Relaxed structures from a DFT study of the aqueous equilibrium [Co(C4H4O6)(H2O)3] ⇌ [Co(C4H3O6)(H2O)3]⁻ + H⁺; ligand, in any protonation state: L-tartrate

They can include metastable forms and fragments. Learned potentials proposed many of the starting structures.

A dissolved species with 12 outer waters (4 C, 1 Co, 37 H and 23 O atoms, charge -1, quartet), relaxed in B3LYP-D4 in a continuum of water:
65
pbc="F F F"
Co 0.54 0.707 0.699
O 0.992 -0.638 -3.137
C 0.718 -1.713 -2.551
O -0.419 -2.008 -2.076
C 1.817 -2.773 -2.334
O 1.215 -3.978 -1.888
C 2.918 -2.327 -1.317
O 3.879 -1.484 -1.909
C 2.27 -1.683 -0.082
O 2.046 -0.443 -0.188
O 1.971 -2.396 0.91
H 2.333 -2.949 -3.291
H 3.437 -3.247 -1.016
O 0.111 1.397 -1.37
O -1.009 -0.737 0.255
O -0.981 1.924 1.645
O 1.029 -0.306 2.545
O 1.849 2.287 0.98
H 0.29 -3.738 -1.672
H 3.526 -0.577 -2.019
H 0.799 2.085 -1.548
H 0.278 0.689 -2.031
H -1.019 -1.51 0.867
H -0.824 -1.148 -0.625
H -0.543 2.653 2.153
H -1.631 1.488 2.252
H 0.262 -0.612 3.095
H 1.416 -1.132 2.177
H 2.697 1.944 1.295
O -1.1 -1.359 3.875
H -1.141 -2.052 3.186
H -1.802 -0.706 3.646
O -4.98 0.342 1.685
H -4.478 0.366 0.829
H -5.366 -0.546 1.729
O -0.622 -3.057 1.684
H -0.97 -3.85 1.251
H 0.317 -2.983 1.404
O 2.042 3.298 -1.4
H 2.059 2.965 -0.439
H 1.385 4.028 -1.394
O 3.137 1.113 -2.956
H 2.352 0.548 -3.12
H 2.791 1.886 -2.468
O -2.671 -0.637 -3.051
H -1.854 -1.091 -2.749
H -3.017 -0.223 -2.234
O -2.812 0.707 3.253
H -3.071 1.225 4.03
H -3.65 0.551 2.739
O 0.666 3.795 2.699
H 0.539 4.67 2.305
H 1.235 3.272 2.03
O -0.142 5.097 -1.174
H -0.847 4.442 -0.965
H -0.065 5.641 -0.376
O -1.996 2.994 -0.694
H -1.759 2.773 0.236
H -1.359 2.423 -1.181
O 2.176 -5.701 0.085
H 1.875 -5.079 -0.615
H 2.252 -6.555 -0.365
O -3.389 0.473 -0.517
H -2.578 0.042 -0.156
H -3.122 1.41 -0.628
